Relaxed structures: amorphous C57H23Si13N7 at 1.848 g/cm³

A learned potential made each cell by melting and quenching, and DFT then relaxed it at 0 K.

A cell of the glass, at a fixed density (C69H28N8Si16), relaxed in r2SCAN+rVV10:
121
Lattice="10.8421 0 0 0 10.8421 0 0 0 10.8421" pbc="T T T"
H 2.222 7.525 0.098
C 7.913 2.958 0.162
C 1.732 5.042 0.169
H 2.799 5.23 0.264
C 1.086 9.988 0.6
H 6.212 4.239 0.666
C 6.057 9.666 0.742
Si 2.796 1.601 0.831
C 5.716 2.203 0.802
C 10.639 3.758 0.847
C 1.2 3.952 0.854
H 6.073 8.576 0.854
C 6.663 3.308 1.044
H 8.856 9.065 1.051
C 8.79 2.237 1.152
C 1.949 0.071 1.36
N 2.145 3.101 1.476
C 4.519 1.902 1.628
H 0.242 8.185 1.569
H 9.309 10.664 1.616
H 8.264 1.453 1.7
C 9.889 2.823 1.732
C 0.127 9.273 1.684
C 9.442 9.594 1.814
H 6.933 3.473 2.1
H 5.405 5.093 2.325
H 3.838 5.867 2.288
Si 3.572 3.371 2.444
H 4.459 8.496 2.46
Si 5.987 10.328 2.506
C 5.008 0.99 2.665
H 7.398 7.389 2.657
C 1.898 10.554 2.698
C 4.395 5.045 2.759
C 0.763 9.747 2.944
N 5.147 8.897 3.084
C 10.07 2.715 3.178
H 2.832 7.55 3.41
H 0.218 2.856 3.613
Si 8.631 9.321 3.57
C 7.628 7.654 3.709
H 0.481 6.735 3.837
N 7.27 10.405 3.798
N 3.317 2.742 4.028
Si 8.449 2.715 3.957
H 3.256 9.814 4.021
C 2.638 10.73 3.997
Si 4.014 1.151 4.188
C 4.446 5.217 4.268
C 8.406 6.627 4.281
C 0.386 9.835 4.272
Si 5.862 8.003 4.364
C 0.673 5.971 4.586
C 9.168 5.811 4.77
Si 3.146 7.096 4.791
C 4.92 6.469 4.877
C 9.986 9.503 4.883
C 1.509 10.544 5.024
C 10.414 5.307 5.14
C 1.927 5.799 5.111
Si 3.593 3.883 5.248
H 1.107 0.664 5.386
C 5.328 1.041 5.544
Si 6.631 10.552 5.456
N 5.731 9.074 5.743
H 5.156 6.34 5.946
C 8.304 2.964 6.022
N 3.076 8.249 6.017
C 10.588 4.207 6.055
C 2.173 4.764 6.136
C 9.452 3.465 6.261
C 9.932 9.271 6.295
C 5.371 2.066 6.428
Si 1.941 9.485 6.458
N 4.167 2.875 6.567
C 1.04 3.895 6.568
Si 4.431 8.963 6.931
H 2.629 5.22 7.034
C 8.652 9.179 7.006
C 7.821 10.445 6.955
C 0.274 9.068 7.124
Si 6.891 2.798 7.284
C 1.327 2.879 7.464
N 3.14 10.109 7.521
H 5.12 4.516 7.647
Si 3.02 2.403 7.73
H 0.521 2.321 7.938
C 8.548 8.16 7.957
C 8.016 0.284 8.126
C 6.064 4.251 8.113
C 0.128 8.365 8.322
H 8.828 2.171 8.51
C 9.786 7.662 8.511
C 5.147 8.485 8.517
C 7.817 1.727 8.582
C 7.477 7.359 8.588
H 5.672 0.319 8.805
C 6.096 7.446 8.788
H 8.572 10.571 8.888
C 6.353 4.997 9.194
Si 2.933 10.13 9.231
H 4.488 6.082 9.289
C 8.198 6.318 9.306
C 9.569 6.562 9.377
C 0.988 8.374 9.518
Si 3.629 1.403 9.613
C 5.537 6.212 9.568
C 5.324 0.524 9.83
C 7.703 5.096 9.757
C 4.433 9.025 9.762
C 7.323 2 9.97
C 10.429 5.687 10.102
C 1.38 9.651 10.131
C 1.464 7.29 10.192
C 0.958 5.963 10.317
C 6.147 1.526 10.484
C 8.504 4.219 10.472
H 4.157 8.235 10.473
C 5.325 10.023 10.496
H 5.589 6.381 10.655
C 9.869 4.542 10.753

A cell of the glass, at a fixed density (C67H27N9Si15), relaxed in r2SCAN+rVV10:
118
Lattice="10.7416 0 0 0 10.7416 0 0 0 10.7416" pbc="T T T"
C 5.866 6.234 0.052
C 5.991 7.675 0.239
C 9.798 1.178 0.338
Si 9.522 4.999 0.299
Si 1.593 5.536 0.336
C 8.883 10.65 0.341
C 7.504 0.221 0.5
C 5.264 3.67 0.491
Si 4.251 5.23 0.473
C 9.381 9.321 0.505
H 9.172 2.029 0.611
H 3.024 2.064 0.575
C 5.502 2.291 0.552
Si 6.743 4.72 0.675
N 8.807 6.538 0.708
C 2.396 8.424 0.886
C 1.301 0.33 0.988
C 2.122 7.12 1.174
H 6.086 8.17 1.197
C 0.201 1.133 1.291
C 3.426 1.345 1.288
C 4.808 1.304 1.367
H 2.922 9 1.647
C 6.882 10.598 1.768
C 2.493 0.466 1.867
N 1.736 4.64 1.868
N 9.8 4.69 1.984
C 5.577 0.339 2.152
Si 8.83 6.086 2.356
Si 9.392 9.21 2.352
C 0.226 2.132 2.509
Si 2.911 5.943 2.483
C 7.232 5.064 2.644
C 10.613 0.937 2.829
Si 0.412 3.997 2.767
C 7.748 10.038 2.762
C 2.578 10.735 3.173
C 9.435 7.539 3.267
C 10.552 10.343 3.403
C 5.132 0.161 3.512
H 1.505 8.947 3.689
C 7.123 4.572 3.815
C 1.376 10.038 3.811
C 3.753 0.163 3.991
H 5.363 7.108 4.122
C 7.455 10.317 4.088
C 9.999 7.412 4.447
H 9.754 4.78 4.54
C 6.158 10.71 4.484
C 10.618 4.107 4.638
H 4.381 8.47 4.639
H 10.161 3.106 4.733
C 9.842 10.305 4.75
H 7.575 2.835 4.853
C 7.218 3.86 5.01
C 4.828 7.525 4.982
C 8.51 10.289 5.077
C 1.314 10.395 5.25
C 3.598 0.261 5.42
H 3.975 4.88 5.368
Si 3.549 6.291 5.621
C 10.559 7.271 5.611
C 0.047 10.371 5.765
C 5.934 0.153 5.877
C 2.338 0.114 6.025
C 0.546 4.462 5.977
Si 1.269 6.193 6.119
H 6.699 8.149 6.12
H 1.385 3.777 6.166
C 5.708 7.719 6.192
C 4.643 0.5 6.303
C 6.992 4.252 6.311
H 6.689 5.283 6.501
H 9.98 7.616 6.482
C 8.205 10.362 6.486
C 6.887 10.63 6.834
H 9.268 4.38 6.894
H 7.094 2.281 7.081
C 10.516 10.495 7.143
C 10.305 4.346 7.244
N 3.936 6.67 7.348
C 2.095 0.397 7.405
C 5.201 7.313 7.374
C 7.012 3.31 7.467
C 9.175 10.377 7.488
C 4.401 0.934 7.632
H 6.003 3.38 7.911
N 1.371 6.295 7.851
H 6.63 10.673 7.885
C 0.854 0.13 7.977
H 0.92 2.824 7.992
C 10.604 3.099 8.011
C 3.16 0.933 8.171
H 5.238 1.263 8.238
H 2.036 8.835 8.262
H 8.846 10.446 8.518
Si 10.619 5.865 8.563
Si 2.823 6.645 8.685
C 5.77 7.286 8.727
C 9.794 2.365 8.824
H 5.607 5.128 8.844
N 9.586 7.174 8.887
Si 8.047 3.007 9.117
H 3.585 8.915 9.06
H 2.989 1.281 9.183
C 2.567 8.489 9.154
C 5.793 6.066 9.343
C 0.608 0.371 9.394
H 5.963 9.364 9.587
C 10.362 1.298 9.696
C 5.947 8.292 9.749
N 2.992 5.445 9.993
N 0.205 5.1 10.139
Si 6.728 1.49 10.246
Si 9.124 7.778 10.347
N 8.134 4.17 10.447
C 2.058 9.142 10.395
C 1.358 10.38 10.461

A cell of the glass, at a fixed density (C69H28N8Si16), relaxed in r2SCAN+rVV10:
121
Lattice="10.8421 0 0 0 10.8421 0 0 0 10.8421" pbc="T T T"
C 2.263 0.796 0.097
C 3.768 0.661 0.307
C 9.415 6.797 0.844
C 5.673 9.997 0.839
C 0.933 5.895 0.932
C 7.322 8.144 0.873
H 1.645 0.698 0.997
H 2.728 4.678 1.077
C 4.39 10.558 1.148
H 8.124 1.144 1.524
C 10.57 6.364 1.581
C 8.329 7.399 1.58
C 6.368 8.937 1.563
C 1.987 5.213 1.67
H 10.3 1.846 1.915
H 3.035 9.05 1.869
H 0.351 3.45 2.148
H 3.88 2.977 2.157
C 10.286 2.871 2.267
C 3.609 9.908 2.262
H 7.119 3.207 2.406
H 5.187 1.724 2.508
C 7.924 1.222 2.586
H 2.874 10.608 2.667
H 6.98 0.709 2.785
C 9.179 3.407 2.781
H 4.283 5.265 2.794
C 4.566 2.531 2.868
C 7.892 2.681 2.998
C 2.187 5.494 2.971
C 10.692 6.629 2.976
C 8.458 7.626 2.977
C 6.312 8.846 2.992
H 8.698 0.663 3.113
H 9.19 4.459 3.072
H 0.878 9.885 3.068
H 0.269 0.756 3.422
C 1.234 6.49 3.505
C 3.583 5.322 3.639
C 9.668 7.289 3.675
C 7.41 8.316 3.679
Si 4.64 9.214 3.7
C 0.548 10.618 3.803
C 4.628 2.97 4.175
C 1.81 7.518 4.181
Si 3.642 7.174 4.392
C 3.974 4.177 4.582
Si 7.284 3.061 4.729
H 7.127 4.535 4.762
H 0.732 2.233 4.998
C 5.635 2.282 5.148
C 9.775 7.778 5.114
N 4.761 10.197 5.132
C 0.462 10.312 5.109
N 7.772 10.724 5.246
Si 0.744 8.453 5.346
Si 8.066 8.901 5.333
Si 6.082 0.42 5.547
H 3.92 4.372 5.649
C 0.849 1.776 5.986
C 10.811 0.524 6.119
H 1.907 1.517 6.103
N 8.329 2.606 6.081
Si 8.891 0.894 6.187
H 5.448 2.664 6.167
Si 9.738 6.472 6.468
H 0.588 2.529 6.725
N 8.142 5.637 6.741
Si 3.755 7.637 6.669
C 1.81 7.653 6.796
N 7.422 8.485 6.938
Si 4.466 9.871 6.87
C 0.367 5.577 7.141
C 1.596 6.224 7.172
Si 8.241 3.983 7.262
N 5.923 10.798 7.26
C 4.009 6.074 7.661
Si 8.118 7.121 7.744
N 8.797 10.816 7.703
C 2.709 5.534 7.76
N 3.134 10.518 7.77
Si 10.515 10.484 7.834
H 3.091 0.683 7.891
H 6.1 5.662 7.921
Si 7.286 9.949 7.917
C 0.173 4.422 7.987
C 5.094 5.307 8.091
C 9.767 3.896 8.206
Si 1.076 8.684 8.157
C 2.514 4.349 8.496
C 7.249 3.299 8.712
C 1.232 3.861 8.742
C 4.913 4.051 8.727
C 2.467 9.804 8.908
C 3.608 3.663 9.031
C 5.945 3.122 9.122
C 9.55 2.932 9.18
C 8.211 2.534 9.387
Si 0.073 7.124 9.475
H 3.207 9.227 9.483
C 0.378 0.003 9.591
C 1.026 2.754 9.62
C 7.973 7.044 9.617
C 6.967 9.427 9.696
C 10.577 2.262 9.806
C 3.368 2.545 9.846
C 1.694 10.7 9.839
C 5.652 1.938 9.917
H 7.389 6.141 9.876
C 7.945 1.361 10.123
C 10.309 0.929 10.235
C 6.611 0.97 10.197
C 2.119 2.125 10.212
H 2.286 6.107 10.189
C 4.349 1.661 10.322
C 9.352 6.894 10.259
C 7.334 8.216 10.289
C 9.033 0.527 10.485
C 1.271 6.308 10.512
C 6.34 10.402 10.5
H 8.861 10.332 10.743

A cell of the glass, at a fixed density (C69H28N8Si16), relaxed in r2SCAN+rVV10:
121
Lattice="10.8421 0 0 0 10.8421 0 0 0 10.8421" pbc="T T T"
C 6.12 4.693 0.151
C 8.326 3.554 0.255
C 9.714 3.664 0.312
Si 5.302 0.338 0.414
N 3.18 3.655 0.54
C 7.479 4.67 0.57
C 9.802 10.784 0.589
N 1.061 1.897 0.695
Si 0.745 0.215 0.93
C 5.31 5.611 0.938
H 9.114 10.018 0.937
N 6.568 1.207 1.002
C 10.268 4.66 1.107
Si 3.658 5.157 1.052
C 0.795 4.804 1.403
Si 1.79 3.214 1.52
C 7.909 5.619 1.477
H 4.5 10.569 1.471
C 1.291 6.105 1.778
C 9.325 5.498 1.868
C 2.674 6.362 1.869
C 5.706 6.551 1.971
C 9.859 6.824 2.003
C 0.347 7.153 1.963
C 7.112 6.546 2.228
C 3.373 7.55 2.278
C 0.418 8.49 2.499
C 4.783 7.538 2.56
C 9.091 7.802 2.604
C 2.83 8.858 2.626
H 7.648 10.354 2.584
C 1.505 9.32 2.657
C 1.113 10.747 2.841
H 9.302 5.061 2.891
C 9.94 8.893 2.877
C 7.834 7.426 3.113
N 2.168 2.887 3.233
C 3.844 9.625 3.218
C 5.007 8.771 3.39
C 9.613 10.151 3.405
C 8.303 10.743 3.365
C 10.714 0.119 3.642
Si 2.249 1.146 3.611
C 3.738 0.126 3.697
H 6.922 1.411 3.65
C 7.865 1.006 4.003
H 10.476 4.456 4.034
H 3.202 6.312 4.252
H 0.545 5.912 4.449
C 5.805 9.225 4.434
C 7.788 7.81 4.521
C 4.633 0.566 4.626
H 8.229 4.342 4.723
C 10.802 1.019 4.754
C 0.285 4.904 4.798
Si 1.824 3.779 4.879
H 8.742 7.617 5.017
C 1.261 1.331 5.134
H 4.583 1.565 5.056
C 6.964 8.685 5.129
C 5.559 10.491 5.063
C 8.439 1.628 5.178
C 3.512 5.984 5.239
H 1.668 9.1 5.376
C 9.747 1.606 5.561
C 8.172 4.589 5.791
C 3.111 4.817 5.768
H 4.166 6.693 5.756
H 7.629 5.536 5.868
H 0.014 8.533 5.963
C 7.467 2.198 6.117
C 1.46 2.408 6.109
C 1.093 8.534 6.107
C 6.455 10.703 6.092
C 7.293 9.59 6.241
H 5.753 5.29 6.308
Si 9.994 4.826 6.363
C 7.434 3.495 6.517
C 6.586 1.13 6.825
Si 10.59 2.673 6.962
H 5.601 1.554 7.052
C 1.692 7.875 7.109
C 5.546 4.747 7.231
H 2.775 7.947 7.201
C 8.293 9.678 7.213
H 9.018 8.88 7.343
H 2.082 10.671 7.541
C 6.501 3.854 7.61
Si 3.741 4.613 7.567
C 10.023 6.192 7.739
Si 2.025 2.118 7.876
N 2.653 0.493 8.063
C 7.415 0.989 8.053
H 7.925 5.926 8.125
C 8.326 10.759 8.103
H 3.36 5.85 8.277
C 8.866 6.401 8.4
Si 0.758 6.938 8.424
N 3.289 3.192 8.459
C 0.381 2.364 8.621
C 6.488 3.164 8.886
H 9.075 10.749 8.884
C 7.161 1.95 9.053
H 1.508 5.829 9.058
H 8.806 7.053 9.272
H 6.504 7.933 9.309
Si 3.063 0.002 9.645
C 4.11 9.31 9.812
C 3.402 8.149 9.925
C 6.564 8.832 9.925
Si 4.019 2.912 10.029
C 5.668 3.783 9.998
H 3.889 7.18 10.039
Si 1.595 8.497 10.145
C 5.495 9.605 10.15
N 4.059 1.222 10.317
Si 10.666 2.309 10.308
H 7.543 9.09 10.325
N 1.639 10.18 10.548
C 9.385 1.029 10.767
Si 7.704 1.785 10.799
